Relaxed structures: Pm-3m NdHg(100) on Pnma CaMnO3(010)

2 cells of NdHg(100) on 1 of CaMnO3(010), with [01-1] along [001]; the film is strained by −1.7% and −2.4% in the plane and +3.7% along its normal. The learned potential PET-MAD placed the film on the substrate, for up to three pairs of terminations. DFT then relaxed up to 6 Å on each side of the interface, with the rest of the substrate held and the rest of the film rigid, and the same atoms of each slab alone.

The interface (12 Ca, 8 Hg, 12 Mn, 8 Nd and 36 O atoms), relaxed in r2SCAN+rVV10:
76
Lattice="5.2433 0 0 0 5.2808 0 0 0 50.4" pbc="T T F"
O 0.234 0.057 6.848
O 2.389 2.697 6.848
Ca 0.059 2.459 7.008
Ca 2.569 5.099 7.007
O 3.724 1.114 8.508
O 4.141 3.755 8.506
Mn 2.629 2.638 8.695
Mn 5.237 5.278 8.694
O 1.101 1.531 8.958
O 1.521 4.171 8.957
Ca 2.594 0.191 10.592
O 2.957 2.578 10.585
Ca 0.028 2.832 10.592
O 4.908 5.217 10.585
O 1.099 1.53 12.184
O 1.523 4.17 12.184
Mn 0 0 12.446
Mn 2.622 2.64 12.446
O 3.72 1.11 12.707
O 4.145 3.751 12.707
O 0.352 0.052 14.298
Ca 5.205 2.431 14.298
O 2.27 2.692 14.298
Ca 2.66 5.072 14.298
O 3.72 1.11 15.889
O 4.145 3.751 15.889
Mn 0 0 16.15
Mn 2.622 2.64 16.15
O 1.099 1.53 16.412
O 1.523 4.17 16.412
Ca 2.583 0.209 18.003
O 2.974 2.588 18.003
Ca 0.039 2.849 18.003
O 4.891 5.229 18.003
O 1.099 1.53 19.593
O 1.523 4.17 19.593
Mn 0 0 19.855
Mn 2.622 2.64 19.855
O 3.72 1.11 20.117
O 4.145 3.751 20.117
O 0.352 0.052 21.708
Ca 5.205 2.431 21.708
O 2.27 2.692 21.708
Ca 2.66 5.072 21.708
O 3.732 1.101 23.364
O 4.133 3.741 23.364
Mn 2.61 2.626 23.541
Mn 0.011 5.266 23.541
O 1.132 1.478 23.826
O 1.49 4.119 23.826
Ca 2.643 0.149 25.227
Ca 5.222 2.79 25.227
O 2.888 2.586 25.48
O 4.978 5.226 25.48
Mn 5.212 0.029 27.416
Mn 2.653 2.669 27.417
O 1.315 1.345 27.781
O 1.308 3.985 27.78
O 3.931 1.346 27.986
O 3.936 3.986 27.986
Nd 2.578 0.025 29.329
Nd 0.045 2.665 29.329
Hg 5.224 0.032 31.452
Hg 2.643 2.672 31.452
Nd 2.618 0.035 33.334
Nd 0.005 2.676 33.334
Hg 0.001 0.038 35.239
Hg 2.622 2.678 35.239
Nd 2.622 0.038 37.21
Nd 0.001 2.678 37.21
Hg 0.004 0.038 39.298
Hg 2.626 2.679 39.298
Nd 2.626 0.028 41.358
Nd 0.004 2.669 41.358
Hg 0.003 0.027 43.261
Hg 2.624 2.668 43.261

The strained slab of Pm-3m NdHg(100) alone (8 Hg and 8 Nd atoms), relaxed in r2SCAN+rVV10:
16
Lattice="5.2433 0 0 0 5.2808 0 0 0 28" pbc="T T F"
Nd 0.005 2.426 7.386
Nd 2.626 5.067 7.386
Hg 2.626 2.427 9.147
Hg 0.004 5.067 9.147
Nd 0.004 2.426 11.162
Nd 2.625 5.067 11.161
Hg 2.625 2.426 13.069
Hg 0.003 5.066 13.069
Nd 0.003 2.426 15.039
Nd 2.625 5.066 15.039
Hg 2.628 2.426 17.127
Hg 0.006 5.066 17.127
Nd 0.007 2.417 19.188
Nd 2.629 5.057 19.188
Hg 2.627 2.415 21.091
Hg 0.005 5.056 21.091
